Relaxed point defects in Sc6B9Al4 (P-3m1)

Each is one defect in a periodic cell, named by the atoms that it adds and removes. Nearby atoms may have rearranged, and its site needn't be the most stable one. Unless it was free, the lattice is the bulk crystal's, which may come from another functional.

One Al vacancy (Al23B54Sc36), relaxed in r2SCAN:
113
Lattice="0 0 -18.2716 8.2079 4.7388 -18.2716 8.2079 -4.7388 18.2716" pbc="T T T"
Sc 8.208 4.738 -34.778
Al 8.208 3.164 -28.937
Al 5.472 3.159 -28.054
Sc 2.757 1.567 -23.699
Sc 8.208 1.604 -23.699
Sc 13.659 1.567 -23.699
Sc 5.472 3.159 -23.425
B 4.548 1.575 -21.816
B 6.401 1.577 -21.813
B 10.015 1.577 -21.813
B 11.868 1.575 -21.816
B 7.306 3.151 -21.816
B 9.11 3.151 -21.816
Sc 8.208 1.578 -20.038
Sc 5.472 3.159 -20.029
B 1.823 0 -18.27
B 14.592 0 -18.27
B 4.56 1.579 -18.272
B 6.384 1.579 -18.27
B 10.032 1.579 -18.27
B 11.856 1.579 -18.272
B 7.297 3.16 -18.272
B 9.119 3.16 -18.272
Sc 5.471 0 -16.507
Sc 10.945 0 -16.507
Sc 2.737 1.579 -16.512
Sc 8.208 1.58 -16.512
Sc 5.472 3.159 -16.506
B 1.83 -0.015 -14.723
B 3.642 -0.012 -14.721
B 7.301 -0.013 -14.73
B 9.115 -0.013 -14.73
B 12.774 -0.012 -14.721
B 14.586 -0.015 -14.723
B 4.567 1.591 -14.721
B 6.374 1.592 -14.723
B 10.042 1.592 -14.723
B 11.849 1.591 -14.721
B 7.283 3.16 -14.721
B 9.133 3.16 -14.721
Sc 5.481 -0.005 -13.064
Sc 10.935 -0.005 -13.064
Sc 8.208 1.564 -13.097
Sc 5.472 3.159 -12.823
Al 4.108 0.787 -10.665
Al 12.308 0.787 -10.665
Al 5.461 -1.547 -10.607
Al 10.955 -1.547 -10.607
Al 1.345 0.764 -10.607
Al 6.806 0.783 -10.607
Al 9.61 0.783 -10.607
Al 15.07 0.764 -10.607
Al 2.736 -1.58 -9.783
Al 2.767 1.562 -8.452
Al 8.208 1.615 -8.452
Al 13.649 1.562 -8.452
Al 6.83 -0.784 -7.837
Al 9.586 -0.784 -7.837
Al 1.35 -0.761 -7.607
Al 4.138 -0.789 -7.607
Al 12.278 -0.789 -7.607
Al 15.066 -0.761 -7.607
Al 5.488 1.55 -7.607
Al 10.928 1.55 -7.607
Sc 2.736 -1.58 -5.154
Sc 8.208 -1.58 -5.246
Sc 5.488 -0.009 -5.2
Sc 10.928 -0.009 -5.2
B 7.284 -3.154 -3.557
B 9.131 -3.154 -3.557
B 6.382 -1.592 -3.557
B 10.033 -1.592 -3.557
B 7.306 0.008 -3.557
B 9.11 0.008 -3.557
B 4.571 -1.593 -3.541
B 11.845 -1.593 -3.541
B 1.83 0.016 -3.541
B 3.646 0.013 -3.544
B 12.769 0.013 -3.544
B 14.586 0.016 -3.541
Sc 5.474 -3.158 -1.767
Sc 10.942 -3.158 -1.767
Sc 2.736 -1.58 -1.757
Sc 8.208 -1.58 -1.771
Sc 5.474 -0.001 -1.765
Sc 10.942 -0.001 -1.765
B 7.296 -3.159 -0.001
B 9.119 -3.159 -0.001
B 4.561 -1.579 0.001
B 6.384 -1.579 -0.001
B 10.032 -1.579 -0.001
B 11.855 -1.579 0.001
B 3.649 0 0
B 7.296 0 -0.001
B 9.12 0 -0.001
B 12.767 0 0
Sc 5.471 -3.16 1.759
Sc 2.736 -1.58 1.765
Sc 8.208 -1.58 1.757
B 7.305 -3.149 3.541
B 9.111 -3.149 3.541
B 4.544 -1.577 3.548
B 6.398 -1.577 3.541
B 10.018 -1.577 3.541
B 11.871 -1.577 3.548
Sc 8.208 -4.728 5.208
Sc 5.485 -3.152 5.175
Sc 10.931 -3.152 5.175
Sc 2.736 -1.58 5.449
Sc 8.208 -1.58 5.386
Al 8.208 -3.171 10.435
Sc 8.208 -4.72 13.072
Sc 8.208 -4.737 16.506
